Relaxed crystal structures

HfW2O8 (Pma2), relaxed in r2SCAN:
{"group": "Pma2", "cell": {"a": 16.544, "b": 9.055, "c": 3.903}, "sites": [["Hf", "2c", 0.25, 0.694, 0.4941], ["Hf", "2c", 0.25, 0.0604, 0.51], ["W", "4d", 0.4426, 0.8134, 0.5619], ["W", "4d", 0.369, 0.4058, 0.5727], ["O", "2c", 0.25, 0.7177, -0.0024], ["O", "2c", 0.25, 0.0375, 0.0111], ["O", "4d", 0.4502, 0.8141, 0.0127], ["O", "4d", 0.3703, 0.4202, 0.0229], ["O", "4d", 0.3409, 0.8863, 0.511], ["O", "4d", 0.3775, 0.6255, 0.5127], ["O", "2c", 0.25, 0.4639, 0.522], ["O", "4d", 0.3336, 0.2219, 0.5194], ["O", "4d", 0.5259, 0.662, 0.5148], ["O", "2a", 0.5, 0, 0.5144]]}

Ta4W7O31 (Cm), relaxed in r2SCAN:
{"group": "Cm", "cell": {"a": 17.328, "b": 17.268, "c": 3.897, "beta": 89.85}, "sites": [["Ta", "2a", 0.172, 0, 0.535], ["Ta", "2a", 0.9868, 0, 0.4673], ["Ta", "4b", 0.3302, 0.1102, 0.4737], ["W", "2a", 0.5123, 0, 0.4297], ["W", "4b", 0.1161, 0.1843, 0.4372], ["W", "4b", 0.6949, 0.1073, 0.4268], ["W", "4b", 0.9017, 0.1869, 0.4367], ["O", "2a", 0.1732, 0, 0.0083], ["O", "2a", 0.9906, 0, -0.0043], ["O", "4b", 0.3213, 0.1123, -0.0029], ["O", "2a", 0.5127, 0, -0.0187], ["O", "4b", 0.1132, 0.1825, -0.0132], ["O", "4b", 0.6914, 0.1093, -0.0229], ["O", "4b", 0.9016, 0.1879, -0.0113], ["O", "2a", 0.2886, 0, 0.5055], ["O", "2a", 0.7203, 0, 0.4691], ["O", "4b", 0.0075, 0.2085, 0.4866], ["O", "4b", 0.0791, 0.0731, 0.5015], ["O", "4b", 0.9148, 0.0824, 0.5125], ["O", "4b", 0.4334, 0.0754, 0.4912], ["O", "4b", 0.5891, 0.0769, 0.4896], ["O", "4b", 0.3553, 0.2187, 0.51], ["O", "4b", 0.6543, 0.2185, 0.4826], ["O", "4b", 0.2072, 0.1227, 0.4966], ["O", "4b", 0.7905, 0.1474, 0.4797]]}

MgW2O6 (P21/c), relaxed in PBEsol:
{"group": "P2_1/c", "cell": {"a": 5.755, "b": 4.77, "c": 16.787, "beta": 120.98}, "sites": [["Mg", "4e", 0.2586, 0.9842, 0.0076], ["W", "4e", 0.2426, 0.9727, 0.343], ["W", "4e", 0.2246, 0.0186, 0.6621], ["O", "4e", 0.1078, 0.2181, 0.0735], ["O", "4e", 0.0997, 0.2237, 0.4015], ["O", "4e", 0.1082, 0.213, 0.7411], ["O", "4e", 0.4138, 0.6902, 0.1091], ["O", "4e", 0.3946, 0.7128, 0.4315], ["O", "4e", 0.394, 0.6954, 0.7665]]}

LiW3O8 (P-1), relaxed in r2SCAN:
{"group": "P-1", "cell": {"a": 5.72, "b": 4.754, "c": 11.324, "alpha": 89.37, "beta": 120.44, "gamma": 89.96}, "sites": [["Li", "2i", 0.2617, 0.9868, 0.0117], ["W", "2i", 0.7521, 0.477, 0.2274], ["W", "2i", 0.216, 0.4829, 0.2343], ["W", "2i", 0.2388, 0.987, 0.5095], ["O", "2i", 0.114, 0.2287, 0.1118], ["O", "2i", 0.4223, 0.7058, 0.1707], ["O", "2i", 0.9032, 0.7369, 0.1498], ["O", "2i", 0.6045, 0.2246, 0.1035], ["O", "2i", 0.1062, 0.2822, 0.359], ["O", "2i", 0.4082, 0.8046, 0.4111], ["O", "2i", 0.9019, 0.7731, 0.3976], ["O", "2i", 0.609, 0.2919, 0.3533]]}

ZnW2O6 (P21/c), relaxed in r2SCAN:
{"group": "P2_1/c", "cell": {"a": 5.772, "b": 4.776, "c": 16.813, "beta": 121.03}, "sites": [["Zn", "4e", 0.2594, 0.9866, 0.0091], ["W", "4e", 0.2425, 0.9806, 0.3433], ["W", "4e", 0.2237, 0.0096, 0.6623], ["O", "4e", 0.1092, 0.2271, 0.0747], ["O", "4e", 0.1001, 0.2316, 0.4018], ["O", "4e", 0.1082, 0.2024, 0.7417], ["O", "4e", 0.4126, 0.697, 0.1085], ["O", "4e", 0.3925, 0.7209, 0.431], ["O", "4e", 0.3941, 0.6869, 0.7668]]}

InWO4 (C2/m), relaxed in PBEsol:
{"group": "C2/m", "cell": {"a": 9.713, "b": 6.06, "c": 4.866, "beta": 92.01}, "sites": [["W", "4g", 0, 0.275, 0], ["In", "4i", 0.2309, 0, 0.5132], ["O", "8j", 0.1401, 0.2604, 0.2798], ["O", "4i", 0.0841, 0, 0.8232], ["O", "4i", 0.3937, 0, 0.2046]]}

MgW3O8 (P-1), relaxed in r2SCAN:
{"group": "P-1", "cell": {"a": 5.714, "b": 4.815, "c": 11.19, "alpha": 90.79, "beta": 121.02, "gamma": 89.79}, "sites": [["Mg", "2i", 0.2587, 0.9834, 0.0115], ["W", "2i", 0.7595, 0.4791, 0.2333], ["W", "2i", 0.2246, 0.4864, 0.2431], ["W", "2i", 0.2286, 0.9896, 0.507], ["O", "2i", 0.114, 0.2119, 0.1151], ["O", "2i", 0.4077, 0.6857, 0.1585], ["O", "2i", 0.8973, 0.7183, 0.1415], ["O", "2i", 0.6085, 0.206, 0.1058], ["O", "2i", 0.1102, 0.288, 0.3631], ["O", "2i", 0.3976, 0.8011, 0.4012], ["O", "2i", 0.8882, 0.7732, 0.3852], ["O", "2i", 0.6132, 0.3032, 0.3524]]}

Li4W3O8 (R3m), relaxed in PBEsol:
{"group": "R3m", "cell": {"a": 5.699, "c": 15.038}, "sites": [["W", "9b", 0.8505, 0.1495, 0], ["Li", "3a", 0, 0, 0.8248], ["Li", "9b", 0.1691, 0.8309, 0.1689], ["O", "3a", 0, 0, 0.0978], ["O", "3a", 0, 0, 0.5909], ["O", "9b", 0.5085, 0.4915, 0.073], ["O", "9b", 0.1601, 0.8399, 0.915]]}

VWO4 (C2/m), relaxed in r2SCAN:
{"group": "C2/m", "cell": {"a": 9.39, "b": 5.745, "c": 4.707, "beta": 91.6}, "sites": [["W", "4g", 0, 0.2732, 0], ["V", "4i", 0.2397, 0, 0.5091], ["O", "8j", 0.1455, 0.2565, 0.2934], ["O", "4i", 0.0951, 0, 0.806], ["O", "4i", 0.3864, 0, 0.2181]]}

AlWO4 (Pmn21), relaxed in PBEsol:
{"group": "Pmn2_1", "cell": {"a": 5.738, "b": 4.85, "c": 9.37}, "sites": [["W", "4b", 0.2284, 0.7009, 0.862], ["Al", "2a", 0, 0.7977, 0.1453], ["Al", "2a", 0, 0.2223, 0.6272], ["O", "4b", 0.2442, 0.9346, 0.0315], ["O", "4b", 0.2495, 0.406, 0.733], ["O", "2a", 0, 0.5143, 0.9889], ["O", "2a", 0, 0.4681, 0.4698], ["O", "2a", 0, -0.0615, 0.7629], ["O", "2a", 0, 1.0861, 0.2778]]}
